Relaxed point defects in Hf5Al3N (P63/mcm)

Each is one defect in a periodic cell, named by the atoms that it adds and removes. Nearby atoms may have rearranged, and its site needn't be the most stable one. Unless it was free, the lattice is the bulk crystal's, which may come from another functional.

One interstitial B atom (Al24BHf40N8), relaxed in r2SCAN with the lattice free:
73
Lattice="-8.0517 -0.0122 5.6629 -16.1142 -0.0376 -0.0154 -0.0325 -13.943 -0.0162" pbc="T T T"
Hf -12.14 -11.542 -0.014
Hf -4.094 -11.498 -0.013
B -10.116 -10.462 -0.014
Hf -16.134 -9.429 -0.015
Hf -8.09 -9.385 -0.014
N -12.086 -7.024 0.01
N -4.059 -6.958 0.017
Hf -8.067 -4.519 0
Hf -0.032 -4.471 0.001
Hf -12.129 -2.465 -0.011
Hf -4.051 -2.476 0.003
Al -15.363 -6.952 1.207
Al -11.35 -0.029 1.245
Al -3.288 -0.008 1.243
Hf -17.076 -12.42 1.322
Hf -9.063 -12.317 1.341
Al -7.307 -6.954 1.26
Hf -14.361 -13.971 1.433
Hf -6.323 -13.928 1.438
Hf -13.053 -8.547 1.403
Hf -4.957 -8.539 1.423
Hf -13.012 -5.412 1.393
Hf -4.953 -5.394 1.398
Hf -17.054 -1.604 1.382
Hf -8.991 -1.554 1.385
Al -14.539 -11.142 1.483
Al -6.491 -11.106 1.471
Al -2.425 -9.806 1.513
Hf -10.288 -6.962 1.471
Hf -2.232 -6.968 1.489
Al -10.48 -4.149 1.49
Al -2.423 -4.148 1.521
Al -14.509 -2.845 1.513
Al -6.459 -2.808 1.513
Al -10.536 -9.79 1.839
N -8.128 -13.92 2.804
Hf -12.205 -11.837 2.845
Hf -4.143 -11.784 2.799
Hf -16.076 -9.103 2.79
N -20.153 -7.019 2.831
N -12.113 -6.962 2.842
Hf -16.136 -4.811 2.824
Hf -8.089 -4.79 2.835
Hf -12.112 -2.185 2.827
Hf -4.045 -2.169 2.832
N -16.135 -0.035 2.809
Hf -8.024 -9.118 2.852
Al -17.745 -11.15 3.799
Al -9.742 -11.095 4.138
Al -21.79 -4.188 4.138
Al -13.74 -4.151 4.139
Al -9.711 -2.811 4.146
Hf -17.993 -13.978 4.165
Hf -9.935 -13.934 4.162
Hf -15.227 -12.392 4.232
Hf -7.209 -12.363 4.228
Al -21.789 -9.834 4.164
Al -13.741 -9.797 4.153
Hf -21.958 -7.012 4.197
Hf -13.919 -6.969 4.203
Al -17.768 -2.847 4.162
Hf -19.218 -8.622 4.294
Hf -11.205 -8.52 4.313
Hf -19.257 -5.443 4.266
Hf -11.194 -5.393 4.27
Hf -15.236 -1.584 4.258
Hf -7.181 -1.565 4.269
Al -16.898 -6.968 4.407
Al -8.846 -6.951 4.425
Al -20.942 -0.043 4.391
Al -12.886 -0.044 4.445
N -16.195 -13.915 5.626
N -8.108 -13.944 5.634
